Relaxed surfaces of Cs2SnSe3 (C2/m)

Miller indices refer to the conventional cell with roughly a = 15.3 Å, b = 7.4 Å, c = 10.7 Å, beta = 125.8°. A slab's termination, or an adsorbate's site, needn't be the most stable one. Unless it was free, the lattice is the bulk crystal's, which may come from another functional.

A (20-1) slab (8 Cs, 12 Se and 4 Sn atoms), relaxed in r2SCAN+rVV10:
24
Lattice="7.4688 0 0 -3.7344 8.8107 0 0 0 29.7285" pbc="T T F"
Se 3.734 6.422 8.468
Cs 0 6.818 8.611
Cs 3.734 3.02 9.747
Se 0 3.436 9.86
Sn 3.734 7.084 10.841
Se -1.809 8.795 11.356
Se 1.809 8.795 11.356
Sn 0 1.729 11.639
Se 3.734 5.318 12.581
Cs 0 5.778 12.725
Se 0 2.453 14.005
Cs 3.734 2.12 14.45
Cs 3.734 7.854 15.279
Se 0 7.521 15.724
Cs 0 4.196 17.004
Se 3.734 4.655 17.148
Sn 0 8.245 18.089
Se 1.809 1.179 18.373
Se 5.66 1.179 18.373
Sn 3.734 2.889 18.888
Se 0 6.537 19.869
Cs 3.734 6.953 19.981
Cs 0 3.156 21.118
Se 3.734 3.551 21.261
